Relaxed structures from a DFT study of Be on C's site in C (Fd-3m)

They can include metastable forms and reference structures, such as a clean host or a free molecule. Learned potentials proposed many of the starting structures, and made any amorphous part.

A periodic cell (BeC215, net moment 2 μB), relaxed in HSE06:
216
Lattice="0 0 10.6793 0 -10.6793 0 10.6793 0 0" pbc="T T T"
C 0.445 -10.237 0.446
C 7.565 -10.235 0.446
C 5.788 -8.458 0.448
C 9.345 -8.455 0.445
C 7.563 -6.675 0.445
C 5.781 -4.897 0.442
C 9.341 -4.894 0.446
C 0.444 -3.111 0.446
C 4.004 -3.115 0.444
C 7.563 -3.115 0.445
C 2.225 -1.336 0.446
C 5.786 -1.337 0.446
C 9.343 -1.335 0.445
C 4.007 -10.242 0.45
C 2.24 -8.482 0.473
C 0.442 -6.676 0.453
C 4.011 -6.688 0.459
C 2.226 -4.889 0.45
C 6.677 -9.346 1.337
C 10.235 -9.345 1.335
C 1.34 -7.569 1.341
C 4.906 -7.567 1.349
C 8.453 -7.565 1.335
C 3.115 -5.79 1.338
C 6.674 -5.786 1.335
C 10.221 -5.782 1.349
C 1.331 -3.991 1.348
C 4.893 -4.007 1.333
C 8.452 -4.004 1.336
C 3.116 -2.225 1.335
C 6.674 -2.226 1.335
C 10.232 -2.223 1.337
C 1.335 -0.448 1.338
C 4.897 -0.449 1.337
C 8.455 -0.445 1.335
C 3.114 -9.368 1.358
C 2.227 -10.246 2.237
C 5.786 -10.236 2.226
C 9.345 -10.235 2.225
C 0.445 -8.456 2.227
C 4.007 -8.46 2.232
C 7.565 -8.456 2.226
C 2.225 -6.676 2.227
C 5.79 -6.677 2.231
C 9.339 -6.676 2.23
C 0.444 -4.893 2.229
C 4.004 -4.896 2.225
C 7.563 -4.895 2.224
C 2.226 -3.11 2.229
C 5.785 -3.116 2.223
C 9.344 -3.115 2.225
C 0.444 -1.335 2.226
C 4.006 -1.337 2.226
C 7.565 -1.335 2.225
C 1.335 -9.347 3.118
C 4.897 -9.347 3.119
C 8.455 -9.345 3.115
C 3.116 -7.566 3.117
C 6.678 -7.565 3.118
C 10.233 -7.565 3.116
C 1.335 -5.785 3.116
C 4.896 -5.785 3.115
C 8.452 -5.784 3.116
C 3.116 -4.004 3.115
C 6.674 -4.005 3.113
C 10.232 -4.003 3.117
C 1.334 -2.222 3.117
C 4.896 -2.226 3.114
C 8.454 -2.225 3.115
C 3.115 -0.45 3.12
C 6.675 -0.446 3.115
C 10.234 -0.445 3.115
C 0.444 -10.235 4.005
C 4.006 -10.236 4.007
C 7.565 -10.234 4.005
C 2.225 -8.456 4.005
C 5.786 -8.455 4.006
C 9.343 -8.455 4.005
C 0.444 -6.674 4.004
C 4.006 -6.674 4.004
C 7.565 -6.674 4.004
C 2.225 -4.893 4.003
C 5.786 -4.894 4.003
C 9.343 -4.894 4.004
C 0.444 -3.114 4.004
C 4.006 -3.113 4.002
C 7.565 -3.115 4.004
C 2.226 -1.335 4.004
C 5.785 -1.335 4.004
C 9.344 -1.335 4.004
C 3.116 -9.345 4.894
C 6.674 -9.344 4.896
C 10.232 -9.346 4.892
C 1.335 -7.564 4.893
C 4.896 -7.564 4.894
C 8.452 -7.565 4.893
C 3.116 -5.783 4.892
C 6.678 -5.784 4.891
C 10.233 -5.784 4.893
C 1.335 -4.002 4.891
C 4.897 -4.002 4.89
C 8.455 -4.004 4.894
C 3.115 -2.219 4.889
C 6.675 -2.224 4.894
C 10.234 -2.225 4.894
C 1.334 -0.447 4.892
C 4.896 -0.444 4.895
C 8.454 -0.445 4.894
C 2.226 -10.239 5.78
C 5.785 -10.233 5.785
C 9.344 -10.234 5.784
C 0.444 -8.456 5.78
C 4.004 -8.453 5.784
C 7.563 -8.454 5.785
C 2.225 -6.673 5.782
C 5.79 -6.672 5.778
C 9.339 -6.673 5.779
C 0.445 -4.893 5.782
C 4.007 -4.889 5.777
C 7.565 -4.893 5.783
C 2.227 -3.103 5.772
C 5.786 -3.113 5.783
C 9.345 -3.114 5.784
C 0.444 -1.334 5.783
C 4.006 -1.333 5.783
C 7.565 -1.334 5.784
C 1.331 -9.358 6.661
C 4.893 -9.342 6.676
C 8.452 -9.345 6.673
C 3.115 -7.559 6.671
C 6.674 -7.563 6.674
C 10.221 -7.567 6.66
C 1.34 -5.779 6.668
C 4.906 -5.782 6.66
C 8.453 -5.784 6.674
C 3.114 -3.981 6.651
C 6.677 -4.003 6.672
C 10.235 -4.004 6.674
C 1.335 -2.222 6.671
C 4.897 -2.221 6.672
C 8.455 -2.225 6.674
C 3.116 -0.445 6.674
C 6.674 -0.444 6.674
C 10.232 -0.447 6.672
C 2.24 -4.866 7.536
C 0.444 -10.238 7.563
C 4.004 -10.234 7.565
C 7.563 -10.234 7.564
C 2.226 -8.46 7.559
C 5.781 -8.452 7.567
C 9.341 -8.455 7.563
C 0.442 -6.673 7.556
C 4.011 -6.66 7.55
C 7.563 -6.674 7.564
C 5.788 -4.891 7.561
C 9.345 -4.894 7.564
C 0.445 -3.112 7.563
C 4.007 -3.107 7.559
C 7.565 -3.114 7.563
C 2.225 -1.334 7.563
C 5.786 -1.333 7.563
C 9.343 -1.335 7.564
C 1.24 -7.657 8.362
C 3.161 -5.697 8.366
C 1.34 -3.998 8.449
C 10.221 -9.359 8.451
C 3.115 -9.348 8.459
C 6.674 -9.344 8.455
C 4.888 -7.56 8.458
C 8.453 -7.564 8.454
C 6.673 -5.784 8.454
C 10.233 -5.786 8.455
C 4.906 -3.99 8.452
C 8.453 -4.004 8.454
C 3.116 -2.222 8.452
C 6.678 -2.221 8.454
C 10.233 -2.223 8.453
C 1.335 -0.446 8.454
C 4.896 -0.445 8.455
C 8.452 -0.447 8.454
C 2.225 -10.237 9.346
C 5.79 -10.241 9.346
C 9.339 -10.24 9.345
C 0.442 -8.463 9.345
C 7.563 -8.454 9.345
Be 2.31 -6.674 9.344
C 5.781 -6.674 9.344
C 9.345 -6.674 9.344
C 0.442 -4.887 9.343
C 4.011 -4.88 9.33
C 7.563 -4.895 9.344
C 2.225 -3.112 9.342
C 5.79 -3.108 9.342
C 9.339 -3.109 9.343
C 0.444 -1.335 9.344
C 4.006 -1.335 9.344
C 7.565 -1.335 9.344
C 4.011 -8.468 9.358
C 1.34 -9.351 10.239
C 4.906 -9.359 10.237
C 8.453 -9.345 10.235
C 6.673 -7.565 10.235
C 10.233 -7.563 10.233
C 4.888 -5.789 10.23
C 8.453 -5.785 10.234
C 3.115 -4.001 10.229
C 6.674 -4.005 10.233
C 10.221 -3.99 10.237
C 1.335 -2.223 10.234
C 4.896 -2.224 10.234
C 8.452 -2.223 10.235
C 3.116 -0.448 10.236
C 6.678 -0.448 10.235
C 10.233 -0.447 10.235
C 3.161 -7.652 10.322
C 1.24 -5.693 10.326

A periodic cell (BeC215, charge +1, net moment 3 μB), relaxed in HSE06:
216
Lattice="0 0 10.6793 0 -10.6793 0 10.6793 0 0" pbc="T T T"
C 7.581 -10.251 0.438
C 0.444 -10.236 0.445
C 4.006 -10.239 0.446
C 2.22 -8.453 0.446
C 5.879 -8.549 0.351
C 9.347 -8.455 0.444
C 0.443 -6.674 0.444
C 7.57 -6.676 0.446
C 3.91 -6.58 0.351
C 2.208 -4.878 0.438
C 5.783 -4.889 0.446
C 9.345 -4.893 0.445
C 0.442 -3.112 0.443
C 4.004 -3.112 0.444
C 7.566 -3.114 0.445
C 2.224 -1.336 0.445
C 5.785 -1.337 0.444
C 9.347 -1.338 0.443
C 3.105 -9.354 1.336
C 6.684 -9.354 1.333
C 10.234 -9.345 1.335
C 1.333 -7.564 1.335
Be 4.895 -7.564 1.335
C 8.457 -7.564 1.335
C 3.105 -5.775 1.333
C 6.684 -5.775 1.336
C 10.234 -5.784 1.335
C 1.329 -3.999 1.336
C 4.895 -4.002 1.335
C 8.46 -3.999 1.334
C 3.114 -2.225 1.335
C 6.676 -2.225 1.335
C 10.234 -2.225 1.335
C 1.329 -0.451 1.334
C 8.46 -0.451 1.336
C 4.895 -0.447 1.335
C 2.208 -10.251 2.232
C 5.783 -10.239 2.223
C 9.345 -10.236 2.225
C 0.443 -8.455 2.226
C 7.57 -8.453 2.223
C 2.22 -6.676 2.223
C 9.347 -6.674 2.226
C 0.444 -4.893 2.225
C 4.006 -4.889 2.223
C 7.581 -4.878 2.232
C 2.224 -3.114 2.225
C 5.785 -3.112 2.226
C 9.347 -3.112 2.226
C 0.442 -1.338 2.226
C 4.004 -1.337 2.226
C 7.566 -1.336 2.225
C 3.91 -8.549 2.319
C 5.879 -6.58 2.319
C 4.893 -9.354 3.124
C 1.33 -9.347 3.117
C 8.455 -9.345 3.115
C 3.105 -7.566 3.124
C 6.684 -7.563 3.124
C 10.234 -7.564 3.116
C 1.334 -5.784 3.115
C 4.896 -5.775 3.124
C 8.459 -5.782 3.117
C 3.114 -4.004 3.115
C 6.677 -4 3.117
C 10.235 -4.003 3.116
C 1.334 -2.226 3.116
C 4.895 -2.225 3.116
C 8.456 -2.224 3.116
C 3.112 -0.45 3.117
C 6.675 -0.446 3.115
C 10.233 -0.446 3.116
C 3.998 -10.251 4.022
C 0.441 -10.237 4.008
C 7.564 -10.234 4.004
C 2.208 -8.461 4.022
C 5.783 -8.453 4.01
C 9.345 -8.454 4.006
C 0.444 -6.674 4.006
C 4.006 -6.676 4.01
C 7.581 -6.668 4.022
C 2.225 -4.895 4.004
C 5.791 -4.878 4.022
C 9.348 -4.892 4.008
C 0.445 -3.115 4.006
C 4.005 -3.114 4.006
C 7.567 -3.111 4.008
C 2.222 -1.339 4.008
C 5.785 -1.336 4.006
C 9.344 -1.335 4.006
C 3.112 -9.347 4.9
C 6.675 -9.345 4.896
C 10.233 -9.345 4.896
C 1.329 -7.564 4.901
C 4.895 -7.564 4.897
C 8.46 -7.565 4.901
C 3.114 -5.784 4.896
C 6.677 -5.782 4.9
C 10.235 -5.784 4.896
C 1.335 -4.005 4.895
C 4.894 -3.999 4.901
C 8.455 -4.004 4.895
C 3.114 -2.226 4.896
C 6.675 -2.224 4.896
C 10.234 -2.225 4.895
C 4.896 -0.451 4.901
C 1.334 -0.446 4.895
C 8.454 -0.445 4.895
C 2.222 -10.237 5.788
C 5.785 -10.236 5.786
C 9.344 -10.235 5.784
C 0.442 -8.456 5.788
C 4.004 -8.455 5.787
C 7.566 -8.454 5.786
C 2.224 -6.674 5.786
C 5.785 -6.674 5.787
C 9.347 -6.673 5.788
C 0.445 -4.894 5.784
C 4.005 -4.893 5.786
C 7.567 -4.892 5.788
C 2.224 -3.115 5.784
C 5.786 -3.112 5.788
C 9.345 -3.114 5.785
C 0.444 -1.336 5.785
C 4.003 -1.338 5.788
C 7.565 -1.335 5.784
C 1.334 -9.345 6.675
C 4.895 -9.345 6.674
C 8.456 -9.345 6.674
C 3.114 -7.564 6.674
C 6.676 -7.564 6.674
C 10.234 -7.564 6.674
C 1.334 -5.784 6.674
C 4.895 -5.784 6.674
C 8.456 -5.784 6.675
C 3.114 -4.003 6.674
C 6.675 -4.003 6.675
C 10.234 -4.004 6.674
C 1.335 -2.225 6.674
C 4.895 -2.225 6.674
C 8.455 -2.225 6.674
C 3.114 -0.446 6.675
C 6.675 -0.446 6.674
C 10.234 -0.445 6.674
C 0.445 -10.235 7.565
C 4.005 -10.236 7.563
C 7.567 -10.237 7.56
C 2.224 -8.454 7.563
C 5.785 -8.455 7.562
C 9.347 -8.456 7.561
C 0.442 -6.673 7.561
C 4.004 -6.674 7.562
C 7.566 -6.674 7.563
C 2.222 -4.892 7.56
C 5.785 -4.893 7.563
C 9.344 -4.894 7.565
C 0.444 -3.114 7.564
C 4.003 -3.112 7.561
C 7.565 -3.115 7.565
C 2.224 -1.335 7.565
C 5.786 -1.338 7.561
C 9.345 -1.336 7.564
C 6.677 -9.347 8.449
C 1.329 -7.565 8.448
C 8.46 -7.564 8.448
C 3.112 -5.782 8.449
C 4.896 -3.999 8.448
C 4.894 -0.451 8.448
C 3.114 -9.345 8.453
C 10.235 -9.345 8.453
C 4.895 -7.564 8.452
C 6.675 -5.784 8.453
C 10.233 -5.784 8.453
C 1.334 -4.004 8.453
C 8.454 -4.005 8.454
C 3.114 -2.224 8.453
C 6.675 -2.226 8.453
C 10.234 -2.225 8.454
C 1.335 -0.445 8.454
C 8.455 -0.446 8.453
C 5.791 -10.251 9.327
C 2.225 -10.234 9.345
C 9.348 -10.237 9.341
C 0.444 -8.454 9.343
C 4.006 -8.453 9.339
C 7.581 -8.461 9.327
C 2.208 -6.668 9.327
C 5.783 -6.676 9.339
C 9.345 -6.674 9.343
C 0.441 -4.892 9.341
C 3.998 -4.878 9.327
C 7.564 -4.895 9.345
C 2.222 -3.111 9.341
C 5.785 -3.114 9.343
C 9.344 -3.115 9.343
C 0.445 -1.335 9.343
C 4.005 -1.336 9.343
C 7.567 -1.339 9.341
C 4.896 -9.354 10.225
C 1.334 -9.345 10.234
C 8.459 -9.347 10.232
C 3.105 -7.563 10.225
C 6.684 -7.566 10.225
C 10.234 -7.564 10.233
C 1.33 -5.782 10.232
C 4.893 -5.775 10.225
C 8.455 -5.784 10.234
C 3.112 -4 10.232
C 6.675 -4.004 10.234
C 10.233 -4.003 10.233
C 1.334 -2.224 10.233
C 4.895 -2.225 10.233
C 8.456 -2.226 10.233
C 3.114 -0.446 10.234
C 6.677 -0.45 10.232
C 10.235 -0.446 10.233

A periodic cell (BeC215, charge -1, net moment 1 μB), relaxed in HSE06:
216
Lattice="0 0 10.6793 0 -10.6793 0 10.6793 0 0" pbc="T T T"
C 0.445 -10.233 0.446
C 4.006 -10.234 0.445
C 7.57 -10.238 0.445
C 5.803 -8.471 0.447
C 9.346 -8.455 0.446
C 2.23 -8.448 0.45
C 0.451 -6.67 0.45
C 4.093 -6.731 0.388
C 7.567 -6.676 0.443
C 5.787 -4.901 0.44
C 9.345 -4.894 0.445
C 2.169 -4.807 0.388
C 0.428 -3.096 0.447
C 3.999 -3.113 0.44
C 7.566 -3.114 0.443
C 2.224 -1.332 0.443
C 5.785 -1.334 0.443
C 9.341 -1.33 0.445
C 6.684 -9.354 1.332
C 3.116 -9.342 1.336
C 10.229 -9.35 1.338
C 4.914 -7.581 1.317
C 8.456 -7.565 1.335
Be 3.055 -5.845 1.274
C 6.675 -5.786 1.333
C 10.237 -5.783 1.336
C 1.319 -3.986 1.317
C 4.897 -4.003 1.332
C 8.455 -4.004 1.334
C 3.114 -2.224 1.333
C 6.679 -2.221 1.333
C 10.225 -2.215 1.332
C 1.335 -0.443 1.335
C 4.895 -0.445 1.334
C 8.454 -0.445 1.334
C 1.329 -7.571 1.353
C 2.225 -10.234 2.226
C 5.786 -10.236 2.224
C 9.342 -10.237 2.225
C 0.435 -8.465 2.225
C 4.004 -8.452 2.224
C 7.567 -8.457 2.224
C 5.787 -6.679 2.219
C 9.345 -6.675 2.226
C 0.447 -4.896 2.224
C 7.566 -4.896 2.224
C 2.221 -3.113 2.219
C 5.796 -3.104 2.224
C 9.343 -3.113 2.224
C 0.443 -1.333 2.224
C 4.004 -1.334 2.224
C 7.566 -1.333 2.224
C 2.169 -6.731 2.312
C 4.093 -4.806 2.313
C 1.333 -9.349 3.119
C 4.893 -9.344 3.113
C 8.454 -9.346 3.116
C 3.097 -7.581 3.133
C 6.675 -7.564 3.113
C 10.23 -7.566 3.119
C 1.319 -5.803 3.133
C 4.897 -5.788 3.116
C 8.455 -5.785 3.115
C 3.112 -4.003 3.116
C 6.677 -4.005 3.114
C 10.235 -4.006 3.113
C 1.335 -2.225 3.113
C 4.895 -2.223 3.114
C 8.454 -2.225 3.115
C 3.115 -0.445 3.115
C 6.675 -0.445 3.115
C 10.233 -0.446 3.116
C 0.444 -10.236 4.006
C 4.005 -10.236 4.006
C 7.564 -10.235 4.005
C 2.228 -8.471 4.023
C 5.784 -8.454 4.003
C 9.343 -8.456 4.006
C 0.428 -6.672 4.023
C 3.999 -6.679 4.006
C 7.566 -6.676 4.005
C 2.221 -4.901 4.006
C 5.796 -4.895 4.015
C 9.343 -4.895 4.006
C 0.445 -3.116 4.003
C 4.004 -3.104 4.015
C 7.566 -3.114 4.005
C 2.224 -1.334 4.005
C 5.785 -1.334 4.005
C 9.344 -1.336 4.005
C 3.113 -9.354 4.904
C 6.674 -9.345 4.894
C 10.234 -9.345 4.896
C 1.332 -7.568 4.901
C 4.894 -7.564 4.895
C 8.454 -7.566 4.896
C 3.114 -5.786 4.895
C 6.679 -5.786 4.899
C 10.225 -5.787 4.904
C 1.335 -4.006 4.895
C 4.895 -4.005 4.897
C 8.454 -4.005 4.894
C 3.114 -2.221 4.899
C 6.674 -2.225 4.894
C 10.234 -2.226 4.894
C 1.334 -0.446 4.896
C 4.895 -0.445 4.894
C 8.454 -0.445 4.895
C 2.226 -10.238 5.789
C 5.785 -10.235 5.784
C 9.344 -10.235 5.785
C 0.444 -8.456 5.789
C 4.005 -8.457 5.786
C 7.565 -8.455 5.784
C 2.224 -6.676 5.787
C 5.785 -6.676 5.785
C 9.341 -6.674 5.789
C 0.443 -4.895 5.786
C 4.004 -4.896 5.785
C 7.566 -4.895 5.786
C 2.224 -3.114 5.785
C 5.785 -3.114 5.785
C 9.344 -3.115 5.784
C 0.444 -1.335 5.784
C 4.005 -1.333 5.786
C 7.565 -1.335 5.784
C 1.335 -9.345 6.677
C 4.896 -9.346 6.674
C 8.455 -9.345 6.675
C 3.116 -7.565 6.676
C 6.676 -7.566 6.674
C 10.234 -7.565 6.677
C 1.335 -5.784 6.676
C 4.895 -5.785 6.675
C 8.454 -5.785 6.674
C 3.115 -4.004 6.675
C 6.675 -4.005 6.674
C 10.233 -4.004 6.674
C 1.334 -2.223 6.674
C 4.895 -2.225 6.674
C 8.454 -2.225 6.674
C 3.114 -0.445 6.674
C 6.675 -0.445 6.674
C 10.234 -0.445 6.675
C 0.445 -10.233 7.566
C 4.005 -10.237 7.561
C 7.565 -10.235 7.564
C 2.226 -8.455 7.566
C 5.787 -8.456 7.562
C 9.346 -8.454 7.566
C 0.445 -6.674 7.566
C 4.006 -6.675 7.565
C 7.57 -6.674 7.56
C 2.225 -4.894 7.565
C 5.786 -4.895 7.563
C 9.342 -4.894 7.561
C 0.444 -3.113 7.562
C 4.005 -3.113 7.563
C 7.564 -3.115 7.564
C 2.226 -1.33 7.56
C 5.785 -1.336 7.564
C 9.344 -1.334 7.564
C 3.118 -9.35 8.449
C 6.684 -5.787 8.445
C 10.229 -5.782 8.449
C 3.113 -2.215 8.445
C 6.676 -9.345 8.454
C 10.237 -9.343 8.456
C 1.339 -7.561 8.458
C 4.899 -7.566 8.45
C 8.457 -7.565 8.454
C 3.116 -5.783 8.457
C 1.333 -4 8.45
C 4.893 -4.006 8.455
C 8.454 -4.004 8.453
C 6.674 -2.226 8.454
C 10.234 -2.223 8.454
C 1.335 -0.442 8.454
C 4.896 -0.446 8.453
C 8.455 -0.445 8.454
C 2.226 -10.233 9.344
C 5.787 -10.236 9.343
C 9.346 -10.233 9.344
C 0.449 -8.451 9.348
C 4.005 -8.465 9.334
C 7.569 -8.456 9.343
C 5.803 -6.672 9.327
C 9.346 -6.674 9.344
C 0.435 -4.894 9.334
C 4.004 -4.896 9.346
C 7.567 -4.895 9.342
C 2.228 -3.096 9.327
C 5.784 -3.116 9.344
C 9.343 -3.113 9.343
C 0.444 -1.331 9.343
C 4.005 -1.333 9.342
C 7.565 -1.335 9.343
C 2.23 -6.67 9.35
C 1.339 -9.34 10.238
C 4.899 -9.349 10.232
C 8.457 -9.345 10.234
C 3.134 -7.571 10.228
C 6.682 -7.568 10.231
C 10.239 -7.561 10.238
C 1.329 -5.766 10.228
C 4.914 -5.803 10.218
C 8.456 -5.784 10.234
C 3.097 -3.986 10.218
C 6.675 -4.006 10.234
C 10.23 -4 10.232
C 1.332 -2.218 10.231
C 4.894 -2.225 10.234
C 8.454 -2.223 10.233
C 3.116 -0.443 10.234
C 6.676 -0.446 10.233
C 10.234 -0.442 10.234

A periodic cell (BeC215, net moment 2 μB), relaxed in HSE06:
216
Lattice="0 0 10.6793 0 -10.6793 0 10.6793 0 0" pbc="T T T"
C 5.85 -8.551 0.347
C 3.909 -6.61 0.347
C 0.442 -10.237 0.443
C 4.003 -10.243 0.442
C 7.575 -10.246 0.44
C 2.217 -8.456 0.442
C 9.344 -8.454 0.444
C 0.442 -6.675 0.443
C 2.213 -4.885 0.44
C 9.345 -4.893 0.445
C 0.443 -3.114 0.443
C 4.005 -3.116 0.444
C 7.567 -3.114 0.445
C 2.223 -1.339 0.443
C 5.785 -1.338 0.443
C 9.346 -1.337 0.443
C 7.564 -6.672 0.452
C 5.787 -4.896 0.452
C 3.098 -9.361 1.336
C 6.676 -9.348 1.333
C 10.233 -9.345 1.333
C 1.333 -7.566 1.332
C 8.454 -7.563 1.335
C 3.112 -5.784 1.333
C 10.235 -5.784 1.334
C 1.331 -4.002 1.334
C 4.896 -4.006 1.335
C 8.465 -3.995 1.338
C 3.114 -2.227 1.333
C 6.675 -2.225 1.334
C 10.235 -2.225 1.335
C 1.326 -0.454 1.333
C 4.894 -0.448 1.332
C 8.458 -0.449 1.334
Be 4.941 -7.519 1.38
C 6.697 -5.763 1.356
C 2.206 -10.254 2.224
C 5.783 -10.237 2.221
C 9.344 -10.235 2.224
C 0.442 -8.455 2.224
C 7.564 -8.446 2.226
C 2.222 -6.677 2.221
C 9.346 -6.673 2.226
C 0.445 -4.894 2.224
C 4.013 -4.896 2.226
C 7.584 -4.876 2.225
C 2.225 -3.116 2.224
C 5.787 -3.114 2.226
C 9.35 -3.11 2.224
C 0.442 -1.339 2.224
C 4.004 -1.338 2.224
C 7.565 -1.335 2.224
C 3.909 -8.551 2.289
C 5.859 -6.601 2.298
C 1.33 -9.348 3.114
C 4.894 -9.348 3.115
C 8.453 -9.342 3.113
C 3.112 -7.566 3.115
C 10.235 -7.564 3.114
C 6.697 -7.542 3.136
C 1.336 -5.785 3.113
C 4.917 -5.762 3.136
C 8.463 -5.779 3.119
C 3.117 -4.006 3.113
C 6.68 -3.997 3.119
C 10.237 -4.003 3.115
C 1.335 -2.226 3.114
C 4.895 -2.225 3.114
C 8.457 -2.223 3.115
C 3.112 -0.45 3.114
C 6.674 -0.445 3.113
C 10.233 -0.446 3.114
C 0.442 -10.236 4.005
C 4.001 -10.246 4.014
C 7.564 -10.232 4.003
C 2.213 -8.459 4.014
C 9.345 -8.453 4.005
C 5.787 -8.446 4.003
C 0.445 -6.674 4.004
C 4.013 -6.672 4.003
C 7.584 -6.673 4.023
C 2.228 -4.896 4.003
C 5.786 -4.876 4.023
C 9.349 -4.892 4.006
C 0.446 -3.115 4.004
C 4.006 -3.114 4.006
C 7.567 -3.11 4.006
C 2.223 -1.338 4.005
C 5.785 -1.335 4.004
C 9.344 -1.334 4.004
C 3.114 -9.346 4.895
C 6.674 -9.342 4.892
C 10.234 -9.345 4.894
C 1.331 -7.564 4.897
C 4.896 -7.563 4.893
C 8.465 -7.561 4.904
C 3.117 -5.786 4.892
C 6.68 -5.779 4.902
C 10.237 -5.783 4.896
C 1.337 -4.005 4.893
C 4.899 -3.995 4.904
C 8.457 -4.003 4.896
C 3.115 -2.226 4.894
C 6.676 -2.223 4.896
C 10.235 -2.225 4.894
C 1.334 -0.446 4.893
C 4.895 -0.449 4.897
C 8.454 -0.444 4.893
C 2.223 -10.237 5.784
C 5.785 -10.235 5.783
C 9.344 -10.234 5.783
C 0.443 -8.456 5.785
C 4.005 -8.454 5.783
C 7.567 -8.453 5.784
C 2.225 -6.675 5.783
C 5.787 -6.673 5.785
C 9.35 -6.674 5.789
C 0.446 -4.894 5.783
C 4.006 -4.893 5.784
C 7.567 -4.892 5.788
C 2.225 -3.116 5.783
C 5.785 -3.11 5.789
C 9.346 -3.114 5.784
C 0.445 -1.336 5.784
C 4.004 -1.337 5.785
C 7.565 -1.334 5.783
C 1.334 -9.346 6.672
C 4.894 -9.345 6.672
C 8.455 -9.345 6.673
C 3.114 -7.565 6.672
C 6.675 -7.564 6.673
C 10.235 -7.564 6.674
C 1.335 -5.785 6.672
C 4.895 -5.784 6.673
C 8.457 -5.783 6.676
C 3.115 -4.005 6.673
C 6.676 -4.003 6.676
C 10.235 -4.005 6.674
C 1.335 -2.226 6.673
C 4.896 -2.225 6.674
C 8.455 -2.225 6.674
C 3.114 -0.447 6.672
C 6.675 -0.446 6.672
C 10.234 -0.445 6.673
C 0.444 -10.236 7.563
C 4.004 -10.237 7.56
C 7.566 -10.236 7.56
C 2.223 -8.456 7.56
C 5.785 -8.455 7.561
C 9.346 -8.456 7.561
C 0.442 -6.675 7.56
C 4.004 -6.675 7.561
C 7.565 -6.674 7.563
C 2.223 -4.894 7.56
C 5.785 -4.894 7.563
C 9.344 -4.894 7.565
C 0.445 -3.115 7.563
C 4.004 -3.114 7.561
C 7.565 -3.115 7.565
C 2.224 -1.336 7.563
C 5.785 -1.339 7.56
C 9.345 -1.336 7.563
C 6.675 -9.348 8.449
C 1.326 -7.566 8.445
C 8.458 -7.564 8.449
C 3.112 -5.785 8.449
C 4.895 -4.002 8.449
C 4.894 -0.454 8.445
C 3.113 -9.346 8.45
C 10.233 -9.346 8.452
C 4.894 -7.566 8.451
C 6.674 -5.785 8.454
C 10.233 -5.785 8.453
C 1.334 -4.005 8.453
C 8.454 -4.005 8.455
C 3.114 -2.226 8.452
C 6.675 -2.226 8.453
C 10.234 -2.226 8.453
C 1.334 -0.446 8.453
C 8.454 -0.446 8.453
C 5.785 -10.254 9.324
C 2.224 -10.236 9.342
C 9.345 -10.237 9.341
C 0.442 -8.456 9.341
C 4.003 -8.457 9.335
C 7.575 -8.459 9.331
C 2.206 -6.675 9.324
C 5.783 -6.677 9.34
C 9.344 -6.675 9.343
C 0.442 -4.894 9.342
C 4.001 -4.885 9.331
C 7.564 -4.896 9.346
C 2.223 -3.114 9.341
C 5.785 -3.116 9.343
C 9.344 -3.116 9.343
C 0.444 -1.336 9.342
C 4.004 -1.339 9.341
C 7.566 -1.338 9.342
C 4.897 -9.361 10.217
C 1.332 -9.346 10.232
C 8.456 -9.346 10.232
C 3.098 -7.563 10.217
C 6.676 -7.566 10.23
C 10.233 -7.565 10.233
C 1.33 -5.785 10.23
C 4.894 -5.784 10.23
C 8.454 -5.786 10.236
C 3.114 -4.004 10.232
C 6.674 -4.006 10.236
C 10.234 -4.005 10.233
C 1.334 -2.226 10.232
C 4.894 -2.227 10.233
C 8.455 -2.226 10.233
C 6.675 -0.45 10.23
C 3.113 -0.449 10.232
C 10.233 -0.447 10.232
